Relaxed structures: Fm-3m Ag(111) on Pm-3m LaZn(111)

13 cells of Ag(111) on 4 of LaZn(111), with [4-1-3] along [10-1]; the film is strained by +1.5% and +1.5% in the plane and −1.0% along its normal. The learned potential PET-MAD placed the film on the substrate, for up to three pairs of terminations. DFT then relaxed up to 6 Å on each side of the interface, with the rest of the substrate held and the rest of the film rigid, and the same atoms of each slab alone.

The interface (Ag65La24Zn24), relaxed in r2SCAN+rVV10:
113
Lattice="10.5681 0 0 -5.2841 9.1523 0 0 0 35.84" pbc="T T F"
La 2.635 4.564 6.613
La 7.92 4.564 6.613
La -0.007 9.14 6.613
La 5.277 9.14 6.613
Zn -0.006 3.041 7.506
Zn 5.278 3.041 7.506
Zn -2.648 7.617 7.506
Zn 2.636 7.617 7.506
La 2.64 1.522 8.622
La 7.924 1.522 8.622
La -0.002 6.099 8.622
La 5.282 6.099 8.622
Zn 5.281 -0.001 9.646
Zn 10.565 -0.001 9.646
Zn 2.639 4.576 9.646
Zn 7.923 4.576 9.646
La -0.007 3.049 10.75
La 5.277 3.049 10.75
La -2.649 7.625 10.75
La 2.635 7.625 10.75
Zn 2.642 1.525 11.799
Zn 7.926 1.525 11.799
Zn 0 6.101 11.799
Zn 5.284 6.101 11.799
La 0 0 12.878
La 5.284 0 12.878
La -2.642 4.576 12.878
La 2.642 4.576 12.878
Zn 5.305 3.018 13.86
Zn 0.153 3.035 14.025
Zn 2.615 7.754 14.007
Zn -2.775 7.49 14.06
La 2.727 1.406 14.916
La 8 1.634 14.914
La 5.093 6.033 14.906
La -0.005 6.126 14.866
Zn 2.212 4.235 16.228
Zn -2.745 5.022 16.185
Zn 0.396 9.069 16.175
Zn 5.314 9.055 16.152
La 5.244 3.11 17.133
La -0.563 2.894 17.21
La 2.87 7.203 17.214
La -2.399 8.053 17.248
Zn 7.41 0.972 17.932
Zn 2.362 2.115 17.946
Zn -0.025 5.954 17.859
Zn 5.899 6.066 17.915
Ag 5.256 9.05 19.152
Ag 5.613 1.317 19.904
Ag 3.614 3.443 19.946
Ag 6.492 4.148 19.917
Ag -1.306 4.849 19.895
Ag 1.603 5.481 19.899
Ag -0.377 7.665 19.891
Ag 2.816 0.594 20.002
Ag 8.514 2.039 20
Ag 0.767 2.69 20.02
Ag 4.392 6.239 19.982
Ag -3.311 6.967 20.029
Ag 2.431 8.401 20.02
Ag 8.961 0.382 22.268
Ag 1.177 1.051 22.271
Ag 4.045 1.797 22.278
Ag 6.871 2.488 22.268
Ag -0.842 3.216 22.275
Ag 2.012 3.897 22.297
Ag 4.86 4.605 22.269
Ag -2.871 5.303 22.295
Ag -0.022 6.011 22.252
Ag 2.805 6.71 22.269
Ag 5.641 7.45 22.265
Ag -2.031 8.115 22.269
Ag 0.784 8.838 22.289
Ag 4.462 0.153 24.585
Ag 7.308 0.857 24.585
Ag -0.415 1.561 24.585
Ag 2.43 2.265 24.585
Ag 5.275 2.969 24.585
Ag 8.121 3.673 24.585
Ag 0.398 4.378 24.585
Ag 3.243 5.082 24.585
Ag 6.088 5.785 24.585
Ag -1.635 6.489 24.585
Ag 1.211 7.193 24.585
Ag 4.056 7.898 24.585
Ag -3.667 8.602 24.585
Ag 2.84 0.622 26.907
Ag 5.686 1.326 26.907
Ag 8.531 2.03 26.907
Ag 0.808 2.734 26.907
Ag 3.653 3.438 26.907
Ag 6.499 4.142 26.907
Ag -1.224 4.846 26.907
Ag 1.621 5.55 26.907
Ag 4.466 6.254 26.907
Ag -3.257 6.958 26.907
Ag -0.411 7.662 26.907
Ag 2.434 8.366 26.907
Ag 5.279 9.07 26.907
Ag 8.935 0.389 29.236
Ag 1.213 1.093 29.236
Ag 4.058 1.797 29.236
Ag 6.903 2.501 29.236
Ag -0.82 3.205 29.236
Ag 2.026 3.909 29.236
Ag 4.871 4.613 29.236
Ag -2.852 5.317 29.236
Ag -0.007 6.021 29.236
Ag 2.838 6.725 29.236
Ag 5.684 7.429 29.236
Ag -2.039 8.133 29.236
Ag 0.806 8.837 29.236

The strained slab of Fm-3m Ag(111) alone (Ag65), relaxed in r2SCAN+rVV10:
65
Lattice="10.5681 0 0 -5.2841 9.1523 0 0 0 22.4" pbc="T T F"
Ag 2.808 0.603 6.586
Ag 5.654 1.307 6.585
Ag 8.5 2.011 6.586
Ag 0.776 2.715 6.585
Ag 3.621 3.42 6.586
Ag 6.467 4.123 6.586
Ag -1.257 4.827 6.585
Ag 1.589 5.531 6.585
Ag 4.434 6.235 6.585
Ag -3.289 6.94 6.585
Ag -0.444 7.643 6.585
Ag 2.401 8.348 6.586
Ag 5.247 9.051 6.584
Ag 8.905 0.36 8.889
Ag 1.18 1.066 8.889
Ag 4.026 1.77 8.889
Ag 6.871 2.473 8.889
Ag -0.852 3.179 8.889
Ag 1.994 3.882 8.889
Ag 4.839 4.586 8.889
Ag -2.884 5.29 8.889
Ag -0.039 5.995 8.889
Ag 2.806 6.697 8.889
Ag 5.651 7.402 8.888
Ag -2.072 8.106 8.889
Ag 0.774 8.81 8.889
Ag 4.435 0.125 11.198
Ag 7.28 0.83 11.198
Ag -0.442 1.534 11.198
Ag 2.403 2.237 11.198
Ag 5.248 2.941 11.198
Ag 8.093 3.645 11.198
Ag 0.371 4.35 11.198
Ag 3.216 5.054 11.198
Ag 6.061 5.758 11.198
Ag -1.662 6.462 11.198
Ag 1.183 7.166 11.198
Ag 4.029 7.87 11.198
Ag -3.694 8.574 11.198
Ag 2.813 0.594 13.52
Ag 5.659 1.298 13.52
Ag 8.504 2.002 13.52
Ag 0.781 2.706 13.52
Ag 3.626 3.41 13.52
Ag 6.471 4.114 13.52
Ag -1.251 4.818 13.52
Ag 1.594 5.522 13.52
Ag 4.439 6.226 13.52
Ag -3.284 6.93 13.52
Ag -0.438 7.634 13.52
Ag 2.407 8.338 13.52
Ag 5.252 9.042 13.52
Ag 8.908 0.361 15.848
Ag 1.185 1.065 15.848
Ag 4.031 1.769 15.848
Ag 6.876 2.473 15.848
Ag -0.847 3.177 15.848
Ag 1.998 3.881 15.848
Ag 4.843 4.585 15.848
Ag -2.879 5.289 15.848
Ag -0.034 5.993 15.848
Ag 2.811 6.697 15.848
Ag 5.657 7.401 15.848
Ag -2.066 8.105 15.848
Ag 0.779 8.809 15.848

The interface (Ag65La24Zn24), relaxed in r2SCAN+rVV10:
113
Lattice="10.5681 0 0 -5.2841 9.1523 0 0 0 35.84" pbc="T T F"
Zn -0.006 3.044 6.621
Zn 5.278 3.044 6.621
Zn -2.648 7.62 6.621
Zn 2.636 7.62 6.621
La 2.636 1.517 7.174
La 7.92 1.517 7.174
La -0.006 6.093 7.174
La 5.278 6.093 7.174
Zn 2.635 4.568 8.216
Zn 7.92 4.568 8.216
Zn -0.007 9.145 8.216
Zn 5.277 9.145 8.216
La -0.006 3.049 9.523
La 5.278 3.049 9.523
La -2.648 7.625 9.523
La 2.636 7.625 9.523
Zn 2.642 1.527 10.437
Zn 7.926 1.527 10.437
Zn 0 6.103 10.437
Zn 5.284 6.103 10.437
La 0 0 11.557
La 5.284 0 11.557
La -2.642 4.576 11.557
La 2.642 4.576 11.557
Zn 0 3.051 12.635
Zn 5.284 3.051 12.635
Zn -2.642 7.627 12.635
Zn 2.642 7.627 12.635
La 0.017 6.09 13.666
La 7.846 1.537 13.833
La 2.707 1.609 13.882
La 5.306 6.023 13.875
Zn 0.004 0.01 14.496
Zn -2.543 4.538 14.643
Zn -0.105 9.074 14.644
Zn 2.639 4.684 14.677
La 0.046 2.875 15.828
La -2.87 7.57 15.808
La 2.715 7.86 15.849
La 5.444 3 16.208
Zn -0.029 6.103 16.681
Zn 2.842 1.264 17.353
Zn 4.894 6.054 17.355
Zn 8.127 1.802 17.512
La 2.316 4.299 17.631
La -2.773 4.994 17.636
La 0.318 9.033 17.63
La -5.217 9.087 17.573
Ag -0.687 3.223 19.425
Ag 2.907 6.971 19.365
Ag 0.026 6.143 19.488
Ag -2.169 8.203 19.468
Ag 4.105 1.916 19.705
Ag 6.874 2.601 19.732
Ag 4.884 4.639 19.686
Ag 1.387 1.359 19.934
Ag 8.815 0.551 19.956
Ag 5.764 7.264 19.969
Ag 1.974 4.196 20.401
Ag -2.596 5.413 20.395
Ag 0.83 8.791 20.377
Ag -0.349 1.646 22.2
Ag 5.32 3.061 22.153
Ag 4.11 8.008 22.19
Ag -3.629 8.696 22.174
Ag 4.407 0.385 22.28
Ag 8.101 3.592 22.307
Ag 0.162 4.465 22.281
Ag 3.485 5.208 22.315
Ag -1.45 6.832 22.296
Ag 1.396 7.035 22.268
Ag 7.359 0.928 22.375
Ag 2.474 2.385 22.351
Ag 6.178 5.864 22.367
Ag 0.061 0.018 24.61
Ag 2.907 0.722 24.61
Ag 5.752 1.426 24.61
Ag 8.597 2.13 24.61
Ag 0.874 2.834 24.61
Ag 3.72 3.538 24.61
Ag 6.565 4.242 24.61
Ag -1.158 4.946 24.61
Ag 1.687 5.65 24.61
Ag 4.532 6.354 24.61
Ag -3.19 7.058 24.61
Ag -0.345 7.762 24.61
Ag 2.5 8.466 24.61
Ag 9.008 0.486 26.931
Ag 1.285 1.19 26.931
Ag 4.13 1.895 26.931
Ag 6.975 2.599 26.931
Ag -0.748 3.303 26.931
Ag 2.098 4.006 26.931
Ag 4.943 4.711 26.931
Ag -2.78 5.415 26.931
Ag 0.065 6.119 26.931
Ag 2.91 6.823 26.931
Ag 5.756 7.527 26.931
Ag -1.967 8.231 26.931
Ag 0.878 8.935 26.931
Ag 4.534 0.253 29.26
Ag 7.38 0.957 29.26
Ag -0.343 1.661 29.26
Ag 2.502 2.365 29.26
Ag 5.347 3.069 29.26
Ag 8.193 3.773 29.26
Ag 0.47 4.477 29.26
Ag 3.315 5.181 29.26
Ag 6.16 5.885 29.26
Ag -1.563 6.589 29.26
Ag 1.283 7.293 29.26
Ag 4.128 7.997 29.26
Ag -3.595 8.701 29.26
